Relaxed structures from a DFT study of SiH3SiH2SiH2 adsorbed on Si-terminated CoSi2(111)

They can include metastable forms and reference structures, such as a clean host or a free molecule. Learned potentials proposed many of the starting structures, and made any amorphous part.

A slab (Co36H7Si75), relaxed in rev-vdW-DF2 with the first 54 atoms held:
118
Lattice="11.3475 0 0 -5.6737 9.8272 0 0 0 30" pbc="T T F"
Si 0 2.184 6
Si 3.783 2.184 6
Si 7.565 2.184 6
Si -1.891 5.46 6
Si 1.891 5.46 6
Si 5.674 5.46 6
Si -3.782 8.735 6
Si 0 8.735 6
Si 3.783 8.735 6
Co 1.891 1.092 6.772
Co 5.674 1.092 6.772
Co 9.456 1.092 6.772
Co 0 4.368 6.772
Co 3.783 4.368 6.772
Co 7.565 4.368 6.772
Co -1.891 7.643 6.772
Co 1.891 7.643 6.772
Co 5.674 7.643 6.772
Si 0 0 7.544
Si 3.783 0 7.544
Si 7.565 0 7.544
Si -1.891 3.276 7.544
Si 1.891 3.276 7.544
Si 5.674 3.276 7.544
Si -3.783 6.552 7.544
Si 0 6.552 7.544
Si 3.783 6.552 7.544
Si 1.891 1.092 9.088
Si 5.674 1.092 9.088
Si 9.456 1.092 9.088
Si 0 4.368 9.088
Si 3.783 4.368 9.088
Si 7.565 4.368 9.088
Si -1.891 7.643 9.088
Si 1.891 7.643 9.088
Si 5.674 7.643 9.088
Co 0 0 9.861
Co 3.783 0 9.861
Co 7.565 0 9.861
Co -1.891 3.276 9.861
Co 1.891 3.276 9.861
Co 5.674 3.276 9.861
Co -3.783 6.552 9.861
Co 0 6.552 9.861
Co 3.783 6.552 9.861
Si 0 2.184 10.633
Si 3.783 2.184 10.633
Si 7.565 2.184 10.633
Si -1.891 5.46 10.633
Si 1.891 5.46 10.633
Si 5.674 5.46 10.633
Si -3.782 8.735 10.633
Si 0 8.735 10.633
Si 3.783 8.735 10.633
Si 3.807 0.003 12.189
Si 1.931 3.258 12.197
Si 5.695 3.262 12.184
Si 9.46 3.256 12.193
Si -3.763 6.539 12.187
Si 3.799 6.537 12.183
Si 0.024 6.562 12.197
Si -5.648 9.821 12.182
Si 1.91 9.816 12.18
Co 0.021 2.176 12.926
Co 1.91 5.449 12.932
Co 5.685 5.444 12.931
Co -1.868 5.453 12.929
Co -3.757 8.728 12.925
Co 3.804 8.726 12.915
Co 3.828 2.172 12.985
Co 7.56 2.155 12.967
Co 0.018 8.756 12.966
Si 1.908 1.086 13.711
Si 9.475 1.081 13.702
Si 0.017 4.36 13.708
Si 3.795 4.367 13.738
Si 7.577 4.359 13.691
Si -1.875 7.64 13.715
Si 1.911 7.639 13.705
Si 5.691 7.64 13.691
Si 5.689 1.085 13.808
Si 0 2.173 15.231
Si -1.887 5.455 15.238
Si 1.904 5.457 15.241
Si 5.679 5.504 15.221
Si -3.787 8.73 15.228
Si 3.825 8.73 15.199
Si 3.815 2.186 15.294
Si 7.59 2.152 15.275
Si 0.01 8.754 15.274
Co 1.906 1.103 16.015
Co 9.468 1.083 16.014
Co 0.005 4.369 16.018
Co 7.562 4.365 15.983
Co -1.878 7.64 16.026
Co 1.901 7.644 16.004
Co 5.684 7.649 16.007
Co 3.786 4.401 16.112
Co 5.676 1.079 16.365
Si 5.708 3.329 16.603
Si 0.014 0.005 16.704
Si -1.886 3.281 16.684
Si 1.85 3.268 16.664
Si 0.008 6.546 16.682
Si -3.777 6.552 16.686
Si 3.784 6.612 16.691
Si -1.978 9.772 16.697
Si 2.013 9.751 16.7
H 6.244 0.384 17.646
Si 4.212 4.274 18.378
Si 5.306 1.962 18.581
H 5.163 5.233 19.033
H 4.106 1.274 19.175
H 3.094 4.02 19.349
H 8.174 2.868 19.624
Si 7.087 1.97 20.111
H 7.631 0.591 20.301
H 6.567 2.478 21.416

A slab (Co36H7Si75), relaxed in rev-vdW-DF2 with the first 54 atoms held:
118
Lattice="11.3475 0 0 -5.6737 9.8272 0 0 0 30" pbc="T T F"
Si 0 2.184 6
Si 3.783 2.184 6
Si 7.565 2.184 6
Si -1.891 5.46 6
Si 1.891 5.46 6
Si 5.674 5.46 6
Si -3.782 8.735 6
Si 0 8.735 6
Si 3.783 8.735 6
Co 1.891 1.092 6.772
Co 5.674 1.092 6.772
Co 9.456 1.092 6.772
Co 0 4.368 6.772
Co 3.783 4.368 6.772
Co 7.565 4.368 6.772
Co -1.891 7.643 6.772
Co 1.891 7.643 6.772
Co 5.674 7.643 6.772
Si 0 0 7.544
Si 3.783 0 7.544
Si 7.565 0 7.544
Si -1.891 3.276 7.544
Si 1.891 3.276 7.544
Si 5.674 3.276 7.544
Si -3.783 6.552 7.544
Si 0 6.552 7.544
Si 3.783 6.552 7.544
Si 1.891 1.092 9.088
Si 5.674 1.092 9.088
Si 9.456 1.092 9.088
Si 0 4.368 9.088
Si 3.783 4.368 9.088
Si 7.565 4.368 9.088
Si -1.891 7.643 9.088
Si 1.891 7.643 9.088
Si 5.674 7.643 9.088
Co 0 0 9.861
Co 3.783 0 9.861
Co 7.565 0 9.861
Co -1.891 3.276 9.861
Co 1.891 3.276 9.861
Co 5.674 3.276 9.861
Co -3.783 6.552 9.861
Co 0 6.552 9.861
Co 3.783 6.552 9.861
Si 0 2.184 10.633
Si 3.783 2.184 10.633
Si 7.565 2.184 10.633
Si -1.891 5.46 10.633
Si 1.891 5.46 10.633
Si 5.674 5.46 10.633
Si -3.782 8.735 10.633
Si 0 8.735 10.633
Si 3.783 8.735 10.633
Si -1.859 3.256 12.189
Si 1.926 3.264 12.196
Si 5.706 3.256 12.189
Si -3.749 6.532 12.19
Si 0.033 6.535 12.193
Si 3.814 6.533 12.192
Si -5.646 9.803 12.196
Si -1.851 9.804 12.197
Si 1.922 9.806 12.193
Co 0.031 2.166 12.933
Co 3.814 2.165 12.936
Co 7.593 2.167 12.931
Co -1.862 5.442 12.931
Co 5.704 5.442 12.93
Co 1.92 5.454 12.945
Co -3.75 8.716 12.935
Co 3.803 8.713 12.945
Co 0.038 8.714 12.951
Si 1.916 1.077 13.713
Si 5.701 1.077 13.719
Si 9.479 1.077 13.708
Si 0.024 4.355 13.71
Si 3.807 4.355 13.711
Si 7.59 4.353 13.705
Si -1.864 7.627 13.717
Si 5.698 7.628 13.711
Si 1.916 7.629 13.761
Si 0.023 2.174 15.249
Si 7.587 2.183 15.241
Si -1.881 5.437 15.239
Si 5.711 5.437 15.24
Si 3.811 2.169 15.254
Si 1.912 5.454 15.26
Si -3.753 8.717 15.252
Si 0.036 8.714 15.269
Si 3.796 8.717 15.262
Co 1.915 1.079 16.016
Co 5.698 1.073 16.026
Co 9.476 1.079 16.007
Co 0.022 4.358 16.012
Co 3.8 4.357 16.011
Co 7.585 4.355 16.011
Co -1.863 7.628 16.023
Co 5.694 7.632 16.014
Co 1.92 7.627 16.149
Si 7.587 0.032 16.688
Si -1.876 3.266 16.703
Si 1.907 3.263 16.693
Si 5.691 3.268 16.708
Si -3.767 6.539 16.704
Si -0.016 6.517 16.688
Si 3.845 6.518 16.672
Si -5.65 9.822 16.676
Si -1.88 9.819 16.704
Si 1.908 7.499 18.529
H 1.729 6.08 19.02
H 0.751 8.261 19.13
H 5.271 5.403 19.234
H 4.405 9.462 19.199
H 6.815 7.19 19.786
Si 3.794 8.227 19.789
Si 5.476 6.603 20.104
H 3.248 8.61 21.134
H 5.474 6.149 21.529

A slab (Co36H7Si75), relaxed in rev-vdW-DF2 with the first 54 atoms held:
118
Lattice="11.3475 0 0 -5.6737 9.8272 0 0 0 30" pbc="T T F"
Si 0 2.184 6
Si 3.783 2.184 6
Si 7.565 2.184 6
Si -1.891 5.46 6
Si 1.891 5.46 6
Si 5.674 5.46 6
Si -3.782 8.735 6
Si 0 8.735 6
Si 3.783 8.735 6
Co 1.891 1.092 6.772
Co 5.674 1.092 6.772
Co 9.456 1.092 6.772
Co 0 4.368 6.772
Co 3.783 4.368 6.772
Co 7.565 4.368 6.772
Co -1.891 7.643 6.772
Co 1.891 7.643 6.772
Co 5.674 7.643 6.772
Si 0 0 7.544
Si 3.783 0 7.544
Si 7.565 0 7.544
Si -1.891 3.276 7.544
Si 1.891 3.276 7.544
Si 5.674 3.276 7.544
Si -3.783 6.552 7.544
Si 0 6.552 7.544
Si 3.783 6.552 7.544
Si 1.891 1.092 9.088
Si 5.674 1.092 9.088
Si 9.456 1.092 9.088
Si 0 4.368 9.088
Si 3.783 4.368 9.088
Si 7.565 4.368 9.088
Si -1.891 7.643 9.088
Si 1.891 7.643 9.088
Si 5.674 7.643 9.088
Co 0 0 9.861
Co 3.783 0 9.861
Co 7.565 0 9.861
Co -1.891 3.276 9.861
Co 1.891 3.276 9.861
Co 5.674 3.276 9.861
Co -3.783 6.552 9.861
Co 0 6.552 9.861
Co 3.783 6.552 9.861
Si 0 2.184 10.633
Si 3.783 2.184 10.633
Si 7.565 2.184 10.633
Si -1.891 5.46 10.633
Si 1.891 5.46 10.633
Si 5.674 5.46 10.633
Si -3.782 8.735 10.633
Si 0 8.735 10.633
Si 3.783 8.735 10.633
Si -1.857 3.256 12.189
Si 1.926 3.256 12.189
Si 5.707 3.264 12.195
Si -3.749 6.534 12.192
Si 0.034 6.532 12.19
Si 3.818 6.534 12.193
Si -5.64 9.806 12.193
Si -1.866 9.804 12.196
Si 1.93 9.804 12.196
Co 0.033 2.167 12.931
Co 3.812 2.165 12.936
Co 7.596 2.166 12.933
Co -1.86 5.442 12.93
Co 1.922 5.442 12.931
Co 5.705 5.453 12.945
Co -3.762 8.713 12.949
Co 0.029 8.716 12.934
Co 3.821 8.713 12.947
Si 1.915 1.076 13.718
Si 5.699 1.077 13.712
Si 9.485 1.078 13.709
Si 0.026 4.353 13.705
Si 3.809 4.355 13.711
Si 7.592 4.355 13.71
Si -1.868 7.627 13.715
Si 1.917 7.628 13.712
Si 5.699 7.629 13.761
Si 0.029 2.183 15.241
Si 7.593 2.173 15.25
Si -1.851 5.437 15.238
Si 1.905 5.437 15.241
Si 3.805 2.17 15.253
Si 5.704 5.454 15.26
Si -3.769 8.714 15.268
Si 0.023 8.717 15.251
Si 3.818 8.717 15.264
Co 1.914 1.073 16.025
Co 5.697 1.079 16.015
Co 9.484 1.079 16.009
Co 0.027 4.355 16.012
Co 3.812 4.358 16.012
Co 7.591 4.357 16.012
Co -1.871 7.629 16.02
Co 1.918 7.632 16.015
Co 5.693 7.626 16.148
Si 0.018 0.032 16.688
Si -1.87 3.267 16.704
Si 1.911 3.267 16.708
Si 5.694 3.262 16.694
Si -3.726 6.517 16.686
Si 0.019 6.539 16.704
Si 3.76 6.518 16.672
Si -1.867 9.818 16.698
Si 1.903 9.823 16.681
Si 5.698 7.496 18.529
H 5.878 6.075 19.016
H -4.49 8.256 19.128
H 2.332 5.399 19.213
H 3.199 9.453 19.206
H 0.793 7.179 19.798
Si 3.813 8.217 19.793
Si 2.134 6.588 20.099
H 4.355 8.595 21.141
H 2.145 6.115 21.518

A slab (Co36H7Si75), relaxed in rev-vdW-DF2 with the first 54 atoms held:
118
Lattice="11.3475 0 0 -5.6737 9.8272 0 0 0 30" pbc="T T F"
Si 0 2.184 6
Si 3.783 2.184 6
Si 7.565 2.184 6
Si -1.891 5.46 6
Si 1.891 5.46 6
Si 5.674 5.46 6
Si -3.782 8.735 6
Si 0 8.735 6
Si 3.783 8.735 6
Co 1.891 1.092 6.772
Co 5.674 1.092 6.772
Co 9.456 1.092 6.772
Co 0 4.368 6.772
Co 3.783 4.368 6.772
Co 7.565 4.368 6.772
Co -1.891 7.643 6.772
Co 1.891 7.643 6.772
Co 5.674 7.643 6.772
Si 0 0 7.544
Si 3.783 0 7.544
Si 7.565 0 7.544
Si -1.891 3.276 7.544
Si 1.891 3.276 7.544
Si 5.674 3.276 7.544
Si -3.783 6.552 7.544
Si 0 6.552 7.544
Si 3.783 6.552 7.544
Si 1.891 1.092 9.088
Si 5.674 1.092 9.088
Si 9.456 1.092 9.088
Si 0 4.368 9.088
Si 3.783 4.368 9.088
Si 7.565 4.368 9.088
Si -1.891 7.643 9.088
Si 1.891 7.643 9.088
Si 5.674 7.643 9.088
Co 0 0 9.861
Co 3.783 0 9.861
Co 7.565 0 9.861
Co -1.891 3.276 9.861
Co 1.891 3.276 9.861
Co 5.674 3.276 9.861
Co -3.783 6.552 9.861
Co 0 6.552 9.861
Co 3.783 6.552 9.861
Si 0 2.184 10.633
Si 3.783 2.184 10.633
Si 7.565 2.184 10.633
Si -1.891 5.46 10.633
Si 1.891 5.46 10.633
Si 5.674 5.46 10.633
Si -3.782 8.735 10.633
Si 0 8.735 10.633
Si 3.783 8.735 10.633
Si -1.872 3.263 12.187
Si 1.915 3.287 12.197
Si 5.691 3.262 12.183
Si -3.757 6.545 12.182
Si 3.801 6.54 12.18
Si 0.024 6.554 12.189
Si -1.852 9.81 12.197
Si 1.913 9.813 12.184
Si 5.677 9.807 12.193
Co 0.023 2.177 12.929
Co 3.801 2.173 12.932
Co 7.576 2.168 12.931
Co -1.866 5.452 12.925
Co 5.695 5.45 12.915
Co -3.761 8.728 12.926
Co 1.91 5.481 12.966
Co 0.046 8.724 12.985
Co 3.778 8.706 12.967
Si 1.908 1.085 13.708
Si 5.686 1.091 13.738
Si 9.469 1.083 13.691
Si 0.016 4.364 13.715
Si 3.802 4.363 13.705
Si 7.582 4.364 13.691
Si -1.874 7.637 13.711
Si 5.692 7.632 13.702
Si 1.907 7.637 13.808
Si 0.004 2.179 15.239
Si 3.795 2.182 15.241
Si 7.57 2.228 15.222
Si -1.896 5.454 15.228
Si 5.716 5.454 15.199
Si -3.783 8.725 15.231
Si 1.9 5.478 15.274
Si 0.032 8.738 15.294
Si 3.807 8.703 15.275
Co 1.896 1.093 16.018
Co 9.452 1.089 15.983
Co 0.013 4.364 16.026
Co 3.792 4.369 16.004
Co 7.575 4.373 16.007
Co 5.685 7.634 16.014
Co -1.876 7.654 16.015
Co 5.677 1.125 16.112
Co 1.893 7.63 16.366
Si 7.599 0.053 16.604
Si 0.005 0.005 16.684
Si -1.886 3.276 16.686
Si 1.899 3.27 16.682
Si 5.675 3.336 16.691
Si -0.087 6.496 16.697
Si 3.904 6.475 16.7
Si -3.769 6.557 16.704
Si -1.933 9.82 16.664
H 2.462 6.935 17.646
Si 6.102 1 18.377
Si 1.517 8.512 18.58
H 7.054 1.958 19.034
H 0.313 7.829 19.17
H 4.985 0.746 19.35
H 4.386 9.404 19.632
Si 3.292 8.512 20.117
H 3.829 7.13 20.308
H 2.771 9.022 21.42
